Relaxed structures: Fm-3m NbN(100) on P6/mmm TaB2(10-12)

2 cells of NbN(100) on 1 of TaB2(10-12), with [011] along [1-210]; the film is strained by +0.9% and −1.0% in the plane and +0.3% along its normal. The learned potential PET-MAD placed the film on the substrate, for up to three pairs of terminations. DFT then relaxed up to 6 Å on each side of the interface, with the rest of the substrate held and the rest of the film rigid, and the same atoms of each slab alone.

The interface (16 B, 12 N, 12 Nb and 8 Ta atoms), relaxed in r2SCAN+rVV10:
48
Lattice="3.082 0 0 0 6.2812 0 0 0 38.4" pbc="T T F"
B 0.003 4.449 7.412
B 1.543 5.237 7.665
Ta 1.542 2.974 8.241
B 1.542 0.523 8.465
B 0.001 1.267 8.918
Ta 0.001 5.211 9.597
B 0 2.789 10.027
B 1.541 3.577 10.49
Ta 1.542 1.198 10.923
B 1.541 5.116 11.424
B 0 5.878 11.883
Ta 0 3.489 12.336
B 0 1.112 12.795
B 1.541 1.867 13.274
Ta 1.541 5.759 13.739
B 1.541 3.383 14.225
B 0 4.124 14.708
Ta 0 1.752 15.134
B 0 5.643 15.601
B 1.541 0.142 16.05
Ta 1.541 4.044 16.575
B 1.541 1.701 17.018
B 0 2.465 17.47
Ta 0 0.14 17.803
Nb 1.541 2.222 19.411
Nb 1.541 5.074 19.82
N 0 0.519 19.867
N 0 3.59 20.033
N 1.541 1.988 21.822
Nb 0 0.463 21.993
N 1.541 5.15 22.078
Nb 0 3.469 22.168
Nb 1.54 2.109 24.096
N 3.081 0.545 24.221
Nb 1.54 5.279 24.315
N 3.081 3.652 24.36
Nb 0.001 0.4 26.451
N 1.542 1.97 26.451
Nb 0.001 3.541 26.451
N 1.542 5.111 26.451
N 0.002 0.402 28.616
N 0.002 3.543 28.616
Nb 1.543 1.972 28.805
Nb 1.543 5.113 28.805
Nb 0.008 0.4 30.728
Nb 0.008 3.541 30.728
N 1.55 1.972 31.003
N 1.55 5.112 31.003

The strained slab of Fm-3m NbN(100) alone (12 N and 12 Nb atoms), relaxed in r2SCAN+rVV10:
24
Lattice="3.082 0 0 0 6.2812 0 0 0 25.6" pbc="T T F"
N 0.005 0.694 7.126
N 0.005 3.834 7.13
Nb 1.547 2.265 7.463
Nb 1.547 5.409 7.463
Nb 0.001 0.559 9.418
Nb 0.001 3.7 9.419
N 1.541 2.131 9.56
N 1.541 5.271 9.56
N 0.002 0.687 11.649
N 0.002 3.828 11.65
Nb 1.543 2.276 11.801
Nb 1.543 5.417 11.802
Nb 0.001 0.401 13.902
N 1.542 1.972 13.902
Nb 0.001 3.542 13.902
N 1.542 5.112 13.902
N 0.002 0.404 16.067
N 0.002 3.544 16.067
Nb 1.542 1.974 16.257
Nb 1.542 5.114 16.257
Nb 0.008 0.402 18.18
Nb 0.008 3.542 18.18
N 1.55 1.973 18.455
N 1.55 5.114 18.455

The interface (16 B, 12 N, 12 Nb and 8 Ta atoms), relaxed in r2SCAN+rVV10:
48
Lattice="3.082 0 0 0 6.2812 0 0 0 38.4" pbc="T T F"
Ta 3.08 0.583 7.354
B 0.001 4.513 7.7
B 1.542 5.202 7.863
Ta 1.542 2.939 8.627
B 1.541 0.521 9.066
B 0 1.305 9.515
Ta 0.001 5.213 9.998
B 0 2.84 10.458
B 1.541 3.607 10.914
Ta 1.542 1.223 11.368
B 1.541 5.125 11.848
B 0 5.874 12.315
Ta 0 3.483 12.791
B 0 1.112 13.246
B 1.541 1.871 13.726
Ta 1.541 5.788 14.17
B 1.541 3.398 14.659
B 0 4.187 15.108
Ta 0 1.759 15.591
B 0 5.714 16.124
B 1.541 0.112 16.763
Ta 1.541 4.075 16.861
B 1.541 1.667 17.534
B 0 2.572 17.791
Nb 1.541 5.966 19.365
Nb 1.541 2.785 19.567
N 0 1.056 20.013
N 0 4.518 19.968
N 1.541 2.796 21.826
Nb 0 1.238 22.125
Nb 3.081 4.351 22.098
N 1.541 5.935 22.088
Nb 1.542 2.804 24.078
N 0.001 1.257 24.348
N 0.001 4.343 24.335
Nb 1.543 5.931 24.31
Nb 3.082 1.242 26.482
N 1.541 2.812 26.482
Nb 3.082 4.383 26.482
N 1.541 5.953 26.482
N 0 1.244 28.647
N 0 4.385 28.647
Nb 1.541 2.814 28.836
Nb 1.541 5.955 28.836
Nb 0.006 1.242 30.759
Nb 0.006 4.383 30.759
N 1.549 2.814 31.034
N 1.549 5.955 31.034
